Relaxed crystal structures

Sc5GeSe5 (C2/m), relaxed in r2SCAN:
{"group": "C2/m", "cell": {"a": 12.214, "b": 5.449, "c": 7.696, "beta": 108.43}, "sites": [["Sc", "2a", 0, 0, 0], ["Sc", "4i", 0.3383, 0, 0.6698], ["Sc", "4i", 0.3407, 0, 0.1707], ["Ge", "2b", 0, 0.5, 0], ["Se", "2d", 0, 0.5, 0.5], ["Se", "4i", 0.1699, 0, 0.3341], ["Se", "4i", 0.1697, 0, 0.8365]]}

ScRhSb (F-43m), relaxed in r2SCAN:
{"group": "F-43m", "cell": {"a": 6.285}, "sites": [["Sc", "4a", 0, 0, 0], ["Rh", "4c", 0.25, 0.25, 0.25], ["Sb", "4b", 0.5, 0.5, 0.5]]}

ScRhSb (Pnma), relaxed in r2SCAN:
{"group": "Pnma", "cell": {"a": 6.777, "b": 4.419, "c": 7.697}, "sites": [["Sc", "4c", -0.004, 0.25, 0.707], ["Rh", "4c", 0.1899, 0.25, 0.0806], ["Sb", "4c", 0.7909, 0.25, 0.0942]]}

Sc3Se (Cmcm), relaxed in r2SCAN:
{"group": "Cmcm", "cell": {"a": 3.628, "b": 10.971, "c": 8.562}, "sites": [["Sc", "4c", 0, 0.0649, 0.25], ["Sc", "8f", 0, 0.3621, 0.0436], ["Se", "4c", 0, 0.7629, 0.25]]}

Sc3Se (Pnma), relaxed in r2SCAN:
{"group": "Pnma", "cell": {"a": 6.586, "b": 8.765, "c": 6.05}, "sites": [["Sc", "4c", 0.0235, 0.25, 0.8327], ["Sc", "8d", 0.1933, 0.0471, 0.3699], ["Se", "4c", 0.8673, 0.25, 0.4173]]}
